Relaxed structures from a DFT study of an O vacancy near the interface of monoclinic HfO2(001) on amorphous SiO2

They can include metastable forms and reference structures, such as a clean host or a free molecule. Learned potentials proposed many of the starting structures, and made any amorphous part.

A reaction's end (HHf50O177Si39, charge +1), relaxed in r2SCAN:
267
Lattice="11.4649 0 0 0.1224 11.5557 0 0 0 26.6217" pbc="T T T"
O 0.531 4.077 0.041
O 10.487 1.832 0.092
O 2.882 8.642 0.089
O 7.936 8.844 0.103
O 3.443 11.316 0.087
O 1.178 6.73 0.206
O 6.128 4.158 0.283
O 2.774 2.289 0.509
O 9.652 5.291 0.534
O 0.589 9.308 0.511
O 7.451 0.253 0.613
O 5.461 7.008 0.748
Hf 5.679 11.403 0.656
Hf 3.549 6.778 0.928
Hf 9.992 9.021 0.96
Hf 0.775 2.234 1.206
Hf 7.742 4.501 1.207
Hf 9.12 0.793 1.388
Hf 4.71 3.192 1.37
Hf 2.402 10.099 1.541
Hf 0.13 5.581 1.568
O 3.595 4.9 1.745
Hf 6.819 8.002 1.66
O 1.183 0.314 1.773
O 8.295 2.697 1.791
O 5.841 9.737 1.882
O 10.628 7.357 1.992
O 5.466 1.454 2.363
O 7.743 6.174 2.439
O 10.126 10.698 2.399
O 0.908 3.773 2.536
O 3.285 8.358 2.566
O 10.809 1.752 2.737
O 8.609 8.682 2.713
O 6.286 4.035 2.8
O 1.664 6.278 2.824
O 3.842 10.972 2.785
O 3.538 2.859 3.233
O 10.327 5.122 3.229
O 8.136 0.568 3.278
O 1.241 9.741 3.274
O 5.889 7.595 3.488
Hf 0.208 0.005 3.645
Hf 7.132 2.303 3.659
Hf 2.613 4.625 3.683
Hf 9.491 6.977 3.684
Hf 4.831 9.359 3.737
Hf 3.967 1.059 4.017
Hf 10.856 3.359 4.137
Hf 6.307 5.698 4.139
Hf 1.772 7.937 4.113
Hf 8.667 10.313 4.084
O 1.928 0.797 4.41
O 8.848 3.046 4.492
O 4.311 5.411 4.462
O 6.652 10.047 4.456
O 11.222 7.572 4.551
O 5.859 1.325 5.033
O 1.303 3.639 5.1
O 8.207 5.937 5.09
O 10.546 10.553 5.055
O 3.643 8.257 5.157
O 11.139 1.473 5.354
O 6.586 3.793 5.358
O 2.053 6.083 5.413
O 8.94 8.396 5.356
O 4.367 10.732 5.353
O 3.586 2.044 5.912
O 10.491 4.403 5.943
O 1.363 8.973 5.927
O 8.283 11.32 5.933
O 5.947 6.605 6.037
Hf 1.586 1.733 6.281
Hf 8.474 4.084 6.302
Hf 10.851 8.63 6.31
Hf 6.279 10.983 6.28
Hf 3.918 6.379 6.357
Hf 9.903 0.423 6.719
Hf 5.304 2.773 6.687
Hf 7.683 7.364 6.747
Hf 3.099 9.67 6.739
Hf 0.77 5.056 6.765
O 2.107 11.444 7.047
O 8.989 2.267 7.134
O 4.348 4.547 7.121
O 6.722 9.153 7.102
O 11.315 6.857 7.216
O 6.225 1.083 7.66
O 1.644 3.353 7.717
O 8.561 5.683 7.733
O 10.873 10.275 7.66
O 3.999 7.975 7.765
O 7.004 3.67 7.948
O 4.792 10.551 7.938
O 0.09 1.284 7.989
O 2.434 5.931 8.037
O 9.349 8.202 8
O 2.012 9.319 8.531
O 8.819 0.098 8.561
O 4.303 2.462 8.55
O 11.121 4.686 8.614
O 6.649 7.071 8.657
Hf 7.891 1.941 8.845
Hf 5.67 8.838 8.93
Hf 1.086 11.118 8.912
Hf 3.317 4.23 8.961
Hf 10.238 6.524 9.017
Hf 4.745 0.633 9.277
Hf 9.4 9.789 9.307
Hf 0.17 2.883 9.374
Hf 7.062 5.244 9.382
Hf 2.493 7.554 9.438
O 2.734 0.315 9.629
O 5.076 4.947 9.841
O 7.396 9.552 9.764
O 9.622 2.386 9.921
O 0.518 7.091 9.909
O 11.221 10.149 10.231
O 6.688 0.847 10.27
O 2.03 3.187 10.299
O 8.929 5.456 10.341
O 4.413 7.762 10.391
O 7.289 3.369 10.494
O 5.111 10.246 10.533
O 0.488 0.99 10.629
O 2.824 5.612 10.637
H 8.532 0.287 10.664
O 9.682 7.947 10.701
O 4.413 1.598 11.084
O 2.06 8.826 11.114
O 8.951 11.049 11.135
O 11.256 3.883 11.241
Hf 2.395 1.254 11.485
Hf 9.223 3.775 11.452
O 6.712 6.168 11.518
Hf 4.715 5.949 11.624
Hf 0.1 8.208 11.7
Hf 6.936 10.415 11.664
Hf 6.256 2.168 11.853
Hf 3.786 9.475 11.897
Hf 1.578 4.593 12.047
Hf 10.839 11.508 11.998
O 2.91 11.147 12.325
Hf 8.404 7.042 12.413
O 7.589 8.816 12.444
O 5.141 3.844 12.543
O 1.458 6.844 12.581
O 10.962 9.778 12.743
O 8.095 2.7 12.81
O 2.621 2.904 12.822
O 7.159 0.526 12.897
O 3.994 7.723 12.983
O 9.303 4.969 13.057
O 5.347 10.451 13.119
O 10.478 7.056 13.171
O 0.602 0.712 13.319
O 3.315 5.393 13.264
Si 8.559 1.275 13.6
O 4.844 1.585 13.61
Si 4.073 3.095 13.554
O 0.44 4.744 13.633
Si 2.722 6.881 13.594
Si 10.557 5.556 13.936
Si 5.026 0.035 14.274
O 1.576 9.878 14.333
O 8.038 6.891 14.363
Si 0.804 11.327 14.633
O 3.907 3.511 15.059
O 2.315 7.422 15.061
O 3.859 11.153 15.096
O 8.212 1.575 15.203
O 10.773 10.995 15.184
O 6.139 0.157 15.414
O 10.368 5.335 15.525
O 8.978 9.049 15.511
Si 1.625 8.806 15.569
Si 8.218 7.626 15.779
O 1.489 0.422 15.886
O 11.55 8.607 15.995
Si 10.337 9.7 16.064
Si 6.931 1.331 16.195
O 6.035 2.697 16.371
O 6.766 7.836 16.421
Si 2.914 11.134 16.394
Si 4.653 3.556 16.487
O 2.491 9.584 16.711
O 4.819 5.134 16.786
O 9.036 6.862 16.981
Si 10.252 5.802 17.076
O 3.586 2.938 17.515
O 0.179 6.487 17.528
O 10.142 10.169 17.572
O 3.455 0.296 17.663
O 7.235 0.759 17.681
O 4.59 7.689 17.677
Si 6.1 8.3 17.805
Si 4.228 6.122 17.941
O 6.356 9.882 17.886
O 2.646 5.967 18.123
O 10.004 4.654 18.232
Si 3.109 1.7 18.42
O 1.527 1.736 18.705
Si 7.04 11.089 18.723
Si 1.212 6.329 18.756
Si 10.045 10.559 19.121
O 6.686 7.667 19.193
O 5 5.635 19.273
O 10.779 0.344 19.373
O 8.458 10.726 19.443
O 1.295 7.698 19.594
Si 10.717 4.351 19.696
O 0.669 5.14 19.708
Si 0.393 1.449 19.833
O 3.98 1.782 19.759
O 5.921 11.405 19.841
O 11.002 2.799 19.994
O 10.732 9.385 20.005
Si 6.171 6.408 20.067
O 7.411 5.429 20.34
Si 0.731 8.888 20.505
O 1.832 10.089 20.454
Si 4.823 0.788 20.709
O 9.824 4.851 20.954
O 1.177 0.969 21.191
O 5.497 6.806 21.497
O 5.862 1.674 21.559
Si 8.353 4.99 21.577
Si 2.199 11.213 21.58
O 3.803 11.53 21.559
O 5.246 4.171 21.985
O 0.586 8.429 22.058
O 7.776 3.567 22.166
Si 6.272 2.981 22.389
Si 5.047 5.675 22.564
O 8.307 6.158 22.728
O 1.713 10.59 23.022
O 3.548 5.805 23.088
Si 0.754 9.306 23.403
O 6.077 2.484 23.93
O 5.995 5.8 23.873
O 10.778 9.782 23.945
Si 7.385 6.575 24.011
O 10.132 0.681 24.313
O 1.695 4.688 24.349
O 7.11 8.142 24.261
O 11.234 2.974 24.403
Si 3.211 5.167 24.546
O 8.28 10.397 24.484
O 3.534 1.417 24.581
O 1.341 8.385 24.596
O 10.69 5.488 24.752
Si 9.811 10.746 24.785
Si 4.806 2.426 24.899
O 4.117 3.875 24.942
Si 0.322 4.351 25.05
Si 11.088 1.599 25.19
Si 7.271 9.402 25.279
O 8.123 6.007 25.352
O 1.122 1.061 25.667
O 3.45 6.22 25.693
O 5.939 10.191 25.704
Si 9.678 6.204 25.781
Si 2.756 1.085 25.967
O 10.133 7.715 26.003
Si 1.382 8.212 26.19
O 5.208 1.819 26.373
O 9.973 10.759 26.409

A reaction's end (HHf50O177Si39, charge +1), relaxed in HSE06:
267
Lattice="11.4649 0 0 0.1224 11.5557 0 0 0 26.6217" pbc="T T T"
O 0.532 4.079 0.046
O 10.507 1.828 0.096
O 2.896 8.647 0.093
O 7.956 8.839 0.09
O 3.465 11.328 0.091
O 1.205 6.735 0.227
O 6.17 4.151 0.303
O 2.799 2.301 0.515
O 9.649 5.299 0.515
O 0.607 9.31 0.518
O 7.47 0.265 0.613
O 5.477 7.02 0.745
Hf 5.706 11.406 0.655
Hf 3.569 6.787 0.935
Hf 10.014 9.018 0.959
Hf 0.797 2.238 1.206
Hf 7.773 4.495 1.234
Hf 9.14 0.794 1.393
Hf 4.74 3.197 1.38
Hf 2.425 10.107 1.545
Hf 0.143 5.588 1.573
Hf 6.84 8.002 1.655
O 1.21 0.32 1.774
O 8.328 2.694 1.811
O 3.635 4.912 1.76
O 5.87 9.74 1.881
O 10.646 7.357 1.998
O 5.491 1.462 2.366
O 7.762 6.179 2.447
O 10.148 10.701 2.4
O 0.928 3.782 2.535
O 3.304 8.365 2.567
O 10.84 1.756 2.73
O 8.634 8.68 2.706
O 6.324 4.032 2.82
O 1.686 6.277 2.826
O 3.874 10.973 2.782
O 3.565 2.864 3.226
O 10.34 5.122 3.22
O 8.16 0.566 3.275
O 1.272 9.75 3.274
O 5.909 7.593 3.477
Hf 0.238 0.011 3.638
Hf 7.168 2.3 3.669
Hf 2.644 4.63 3.679
Hf 9.516 6.979 3.689
Hf 4.86 9.359 3.73
Hf 3.998 1.064 4.016
Hf 10.881 3.362 4.136
Hf 1.792 7.94 4.116
Hf 8.692 10.312 4.081
Hf 6.337 5.703 4.151
O 1.961 0.811 4.4
O 8.879 3.043 4.506
O 4.343 5.404 4.475
O 6.682 10.041 4.456
O 11.246 7.581 4.555
O 5.889 1.33 5.039
O 10.571 10.562 5.046
O 1.327 3.648 5.096
O 8.234 5.946 5.095
O 3.668 8.262 5.153
O 11.176 1.478 5.329
O 4.405 10.733 5.342
O 6.63 3.796 5.379
O 2.09 6.089 5.409
O 8.974 8.403 5.356
O 3.626 2.059 5.904
O 10.523 4.408 5.935
O 1.395 8.977 5.924
O 8.312 11.325 5.916
O 5.98 6.621 6.031
Hf 1.624 1.757 6.257
Hf 8.512 4.078 6.319
Hf 10.88 8.653 6.313
Hf 6.315 10.987 6.271
Hf 3.956 6.38 6.353
Hf 9.933 0.436 6.697
Hf 5.348 2.775 6.702
Hf 3.14 9.671 6.725
Hf 0.797 5.077 6.762
Hf 7.717 7.377 6.752
O 2.151 11.453 7.016
O 9.017 2.262 7.145
O 4.404 4.558 7.135
O 6.755 9.16 7.106
O 11.341 6.877 7.213
O 10.916 10.306 7.644
O 6.258 1.075 7.667
O 1.682 3.376 7.705
O 8.586 5.695 7.729
O 4.035 7.981 7.76
O 0.139 1.312 7.939
O 4.826 10.552 7.922
O 7.06 3.647 7.981
O 2.478 5.936 8.029
O 9.383 8.234 8.015
O 8.854 0.096 8.523
O 4.341 2.468 8.545
O 2.067 9.334 8.524
O 11.153 4.706 8.59
O 6.68 7.073 8.654
Hf 1.14 11.14 8.842
Hf 7.956 1.898 8.891
Hf 5.694 8.839 8.921
Hf 3.358 4.236 8.952
Hf 10.263 6.548 9.006
Hf 4.788 0.627 9.261
Hf 0.207 2.904 9.338
Hf 9.397 9.845 9.344
Hf 7.091 5.243 9.375
Hf 2.527 7.562 9.434
O 2.779 0.338 9.591
O 7.426 9.556 9.755
O 9.677 2.432 9.897
O 5.113 4.943 9.851
O 0.561 7.074 9.898
O 11.303 10.117 10.177
O 6.678 0.865 10.286
O 2.053 3.202 10.286
O 8.96 5.452 10.313
O 4.454 7.773 10.385
O 0.53 0.985 10.547
O 7.334 3.371 10.534
O 5.16 10.262 10.514
O 2.869 5.616 10.639
O 9.727 7.916 10.717
O 4.431 1.63 11.07
O 2.113 8.774 11.123
O 11.293 3.91 11.212
O 9.014 11.008 11.192
Hf 2.42 1.266 11.428
Hf 9.271 3.803 11.425
O 6.75 6.165 11.509
Hf 4.751 5.968 11.616
Hf 7.067 10.459 11.619
Hf 0.149 8.133 11.704
Hf 6.242 2.192 11.825
Hf 10.87 11.347 11.785
Hf 3.841 9.493 11.883
Hf 1.601 4.597 12.042
O 2.884 11.141 12.258
Hf 8.416 7.062 12.42
O 7.558 8.805 12.43
O 5.167 3.864 12.556
O 1.492 6.793 12.601
O 11.053 9.707 12.71
O 8.199 2.675 12.82
O 2.638 2.906 12.797
O 7.13 0.566 12.998
O 9.308 4.968 13.05
O 4.021 7.718 12.967
O 5.373 10.502 13.089
O 10.5 7.032 13.193
O 0.449 0.669 13.259
O 3.36 5.383 13.277
O 4.871 1.634 13.597
Si 4.07 3.131 13.551
O 0.439 4.706 13.62
Si 2.768 6.873 13.598
H 9.592 0.749 13.65
Si 8.29 1.4 13.815
Si 10.569 5.531 13.934
Si 5.021 0.073 14.24
O 1.555 9.869 14.31
O 8.015 6.88 14.363
Si 0.718 11.287 14.563
O 2.354 7.443 15.049
O 3.803 11.23 14.991
O 3.845 3.479 15.066
O 10.72 10.916 15.178
O 8.015 1.746 15.364
O 6.06 0.195 15.463
O 10.38 5.303 15.522
Si 1.653 8.823 15.556
O 9.006 8.95 15.605
O 1.408 0.426 15.795
Si 8.177 7.56 15.802
O 0.139 8.601 16.048
Si 10.354 9.644 16.116
Si 6.743 1.364 16.342
Si 2.865 11.194 16.291
O 6.725 7.842 16.418
O 5.841 2.696 16.549
Si 4.479 3.584 16.538
O 2.528 9.637 16.657
O 4.681 5.161 16.779
O 8.917 6.706 16.985
Si 10.192 5.725 17.076
O 3.41 0.386 17.538
O 3.37 3.023 17.554
O 11.519 6.491 17.579
O 10.165 10.157 17.611
O 4.529 7.707 17.662
O 7.118 0.76 17.781
Si 6.042 8.296 17.794
Si 4.133 6.157 17.942
O 6.282 9.877 17.897
O 2.551 6.023 18.113
O 9.991 4.544 18.201
Si 3.011 1.703 18.401
O 1.445 1.635 18.738
Si 1.122 6.332 18.773
Si 6.965 11.045 18.78
O 6.626 7.657 19.174
Si 9.992 10.527 19.158
O 4.91 5.657 19.263
O 8.398 10.664 19.441
O 10.675 0.33 19.452
O 1.214 7.685 19.627
O 3.941 1.731 19.701
Si 10.679 4.31 19.685
O 0.622 5.113 19.704
Si 0.322 1.407 19.884
O 5.866 11.334 19.917
O 10.972 2.777 20.039
Si 6.103 6.405 20.048
O 10.67 9.366 20.059
O 7.333 5.412 20.303
Si 0.672 8.873 20.544
O 1.772 10.074 20.482
Si 4.761 0.778 20.707
O 9.759 4.849 20.899
O 1.108 0.94 21.238
O 5.79 1.704 21.521
Si 8.296 4.988 21.529
O 5.451 6.816 21.481
Si 2.148 11.195 21.605
O 3.739 11.545 21.569
O 5.219 4.192 22.001
O 7.736 3.565 22.126
O 0.553 8.407 22.092
Si 6.235 2.986 22.368
Si 5.029 5.699 22.571
O 8.272 6.169 22.662
O 1.696 10.565 23.047
O 3.536 5.822 23.109
Si 0.74 9.285 23.431
O 6.07 2.466 23.902
O 5.994 5.849 23.859
Si 7.396 6.603 23.97
O 10.769 9.767 23.969
O 7.138 8.17 24.232
O 10.167 0.675 24.319
O 11.233 2.977 24.411
O 1.719 4.65 24.364
O 8.287 10.423 24.49
O 3.543 1.429 24.587
Si 3.222 5.162 24.559
O 1.343 8.373 24.614
O 10.727 5.498 24.75
Si 9.818 10.753 24.796
Si 4.819 2.427 24.896
O 4.153 3.885 24.938
Si 0.336 4.347 25.056
Si 11.107 1.603 25.198
O 8.161 6.03 25.284
Si 7.289 9.411 25.274
O 1.146 1.088 25.682
O 3.452 6.207 25.71
O 5.958 10.19 25.707
Si 9.697 6.21 25.762
Si 2.782 1.099 25.979
O 10.162 7.71 26.014
Si 1.397 8.211 26.206
O 5.221 1.825 26.369
O 9.982 10.761 26.416

A reaction's end (HHf50O177Si39, charge +1), relaxed in HSE06:
267
Lattice="11.4649 0 0 0.1224 11.5557 0 0 0 26.6217" pbc="T T T"
O 0.53 4.079 0.044
O 10.503 1.826 0.095
O 2.886 8.648 0.085
O 7.948 8.841 0.09
O 3.46 11.328 0.089
O 1.196 6.735 0.219
O 6.158 4.154 0.301
O 2.791 2.302 0.511
O 9.643 5.296 0.516
O 0.598 9.309 0.513
O 7.463 0.262 0.613
O 5.469 7.022 0.739
Hf 5.697 11.407 0.659
Hf 3.561 6.788 0.929
Hf 10.005 9.018 0.96
Hf 0.791 2.236 1.208
Hf 7.762 4.494 1.233
Hf 9.13 0.795 1.395
Hf 4.73 3.199 1.383
Hf 2.414 10.104 1.543
Hf 0.135 5.588 1.573
Hf 6.83 8.002 1.657
O 1.202 0.319 1.775
O 8.316 2.692 1.808
O 3.623 4.913 1.757
O 5.857 9.738 1.878
O 10.636 7.356 1.997
O 5.478 1.459 2.364
O 7.75 6.176 2.447
O 10.136 10.699 2.396
O 0.916 3.78 2.535
O 3.291 8.361 2.561
O 10.83 1.753 2.731
O 8.623 8.678 2.706
O 6.311 4.028 2.816
O 1.672 6.274 2.827
O 3.861 10.969 2.781
O 3.55 2.86 3.223
O 10.331 5.121 3.22
O 8.151 0.566 3.276
O 1.258 9.746 3.268
O 5.895 7.59 3.475
Hf 0.225 0.007 3.64
Hf 7.154 2.298 3.67
Hf 2.629 4.627 3.681
Hf 9.504 6.976 3.689
Hf 4.845 9.356 3.731
Hf 3.982 1.061 4.017
Hf 10.869 3.36 4.139
Hf 1.778 7.939 4.117
Hf 8.676 10.309 4.083
Hf 6.322 5.7 4.151
O 1.947 0.799 4.407
O 6.665 10.043 4.45
O 8.866 3.043 4.501
O 4.328 5.399 4.474
O 11.233 7.576 4.557
O 5.872 1.327 5.034
O 10.556 10.559 5.047
O 1.315 3.645 5.098
O 8.22 5.943 5.095
O 3.651 8.26 5.151
O 11.164 1.475 5.334
O 4.388 10.73 5.341
O 6.614 3.79 5.374
O 2.076 6.084 5.411
O 8.96 8.399 5.355
O 3.608 2.056 5.9
O 10.509 4.403 5.938
O 1.377 8.98 5.92
O 8.296 11.317 5.917
O 5.964 6.611 6.029
Hf 1.609 1.746 6.266
Hf 8.496 4.074 6.318
Hf 10.864 8.646 6.317
Hf 6.295 10.983 6.273
Hf 3.94 6.373 6.354
Hf 9.917 0.432 6.7
Hf 5.329 2.769 6.701
Hf 3.118 9.671 6.729
Hf 0.783 5.07 6.767
Hf 7.704 7.368 6.754
O 2.139 11.454 7.037
O 8.996 2.257 7.136
O 4.383 4.551 7.138
O 6.725 9.146 7.088
O 11.332 6.871 7.215
O 6.233 1.072 7.661
O 1.663 3.366 7.712
O 8.572 5.684 7.732
O 10.898 10.298 7.651
O 4.01 7.975 7.757
O 4.804 10.548 7.922
O 0.12 1.301 7.952
O 7.036 3.642 7.973
O 2.461 5.928 8.034
O 9.369 8.219 8.013
O 8.838 0.097 8.517
O 4.308 2.455 8.541
O 2.041 9.324 8.523
O 11.144 4.703 8.6
O 6.655 7.057 8.644
Hf 7.93 1.892 8.883
Hf 5.673 8.829 8.908
Hf 1.11 11.127 8.871
Hf 3.336 4.225 8.958
Hf 10.253 6.544 9.01
Hf 4.751 0.624 9.273
Hf 0.193 2.893 9.349
Hf 9.395 9.848 9.343
Hf 7.071 5.232 9.374
Hf 2.509 7.558 9.434
O 2.746 0.308 9.635
O 7.408 9.533 9.716
O 9.656 2.436 9.887
O 5.093 4.929 9.853
O 0.546 7.088 9.902
O 11.28 10.113 10.207
O 6.649 0.86 10.264
O 2.038 3.187 10.302
O 8.939 5.46 10.322
O 4.44 7.753 10.383
O 7.317 3.361 10.521
O 5.144 10.244 10.502
O 0.491 0.98 10.57
O 2.847 5.606 10.641
O 9.715 7.913 10.727
O 4.405 1.623 11.084
O 2.109 8.794 11.121
O 8.989 10.95 11.146
O 11.278 3.907 11.223
Hf 9.255 3.798 11.418
Hf 2.377 1.238 11.476
O 6.732 6.143 11.51
Hf 4.735 5.959 11.613
Hf 7.052 10.427 11.578
Hf 0.137 8.174 11.701
Hf 6.234 2.176 11.824
Hf 3.843 9.48 11.885
Hf 10.813 11.397 11.855
Hf 1.593 4.592 12.044
O 2.954 11.143 12.317
Hf 8.415 7.051 12.391
O 7.526 8.768 12.401
O 5.159 3.844 12.566
O 1.48 6.814 12.595
O 11.053 9.74 12.744
O 8.173 2.671 12.807
O 2.627 2.898 12.815
O 7.155 0.543 12.916
O 4.017 7.713 12.974
O 9.298 4.961 13.053
O 5.412 10.47 13.083
O 0.57 0.687 13.225
O 10.496 7.036 13.185
O 3.34 5.384 13.274
Si 8.591 1.209 13.436
Si 4.07 3.096 13.547
O 4.863 1.597 13.608
O 0.435 4.719 13.631
Si 2.753 6.875 13.593
Si 10.559 5.539 13.924
Si 5.082 0.042 14.226
O 1.61 9.876 14.309
O 8.059 6.909 14.362
Si 0.811 11.317 14.538
O 3.868 3.466 15.064
O 2.345 7.439 15.053
O 3.959 11.125 15.092
O 10.805 11.002 15.179
O 6.216 0.225 15.371
O 8.177 1.707 15.381
O 10.351 5.277 15.518
O 9.017 9.049 15.545
Si 1.657 8.825 15.553
H 8.822 2.343 15.714
O 1.538 0.453 15.751
Si 8.232 7.633 15.772
O 0.128 8.63 16.013
Si 10.377 9.713 16.073
Si 6.788 1.357 16.333
Si 2.931 11.162 16.316
O 6.784 7.874 16.421
O 5.932 2.718 16.478
Si 4.537 3.584 16.512
O 2.509 9.628 16.684
O 4.733 5.158 16.76
O 9.021 6.829 16.966
Si 10.238 5.778 17.056
O 0.146 6.481 17.523
O 3.447 0.354 17.582
O 3.473 2.993 17.553
O 4.578 7.703 17.646
O 10.168 10.212 17.574
O 7.129 0.774 17.781
Si 6.085 8.306 17.792
Si 4.189 6.152 17.928
O 6.305 9.893 17.901
O 2.612 6.01 18.127
O 9.999 4.61 18.197
Si 3.06 1.696 18.41
O 1.486 1.669 18.72
Si 1.175 6.343 18.756
Si 6.988 11.052 18.792
Si 10.025 10.553 19.13
O 4.976 5.648 19.239
O 6.66 7.673 19.179
O 10.711 0.355 19.423
O 8.432 10.691 19.434
O 1.251 7.704 19.598
O 3.966 1.736 19.725
Si 10.698 4.345 19.678
O 0.64 5.145 19.696
Si 0.357 1.434 19.862
O 5.894 11.344 19.928
O 10.996 2.802 19.993
Si 6.14 6.414 20.049
O 10.707 9.382 20.012
O 7.373 5.428 20.311
Si 0.702 8.888 20.521
O 1.799 10.092 20.47
Si 4.786 0.781 20.729
O 9.785 4.852 20.91
O 1.137 0.962 21.216
O 5.822 1.702 21.537
Si 8.322 4.998 21.546
O 5.459 6.814 21.469
Si 2.164 11.209 21.602
O 3.759 11.547 21.582
O 5.235 4.192 21.989
O 7.754 3.576 22.137
O 0.563 8.424 22.067
Si 6.252 2.995 22.38
Si 5.034 5.697 22.562
O 8.289 6.179 22.675
O 1.691 10.578 23.034
O 3.541 5.818 23.095
Si 0.736 9.294 23.417
O 6 5.847 23.848
O 6.074 2.48 23.912
O 10.761 9.772 23.946
Si 7.398 6.608 23.976
O 7.131 8.172 24.234
O 10.163 0.676 24.316
O 11.236 2.974 24.41
O 1.71 4.662 24.355
O 8.282 10.422 24.486
O 3.542 1.431 24.586
Si 3.217 5.167 24.55
O 1.333 8.383 24.603
O 10.716 5.493 24.75
Si 9.814 10.752 24.79
Si 4.815 2.433 24.9
O 4.144 3.888 24.928
Si 0.332 4.347 25.055
Si 11.104 1.601 25.198
O 8.153 6.03 25.292
Si 7.282 9.415 25.277
O 1.142 1.081 25.677
O 3.447 6.215 25.698
O 5.951 10.195 25.704
Si 9.691 6.208 25.766
Si 2.778 1.099 25.977
O 10.155 7.71 26.01
Si 1.387 8.212 26.198
O 5.214 1.829 26.371
O 9.979 10.756 26.408
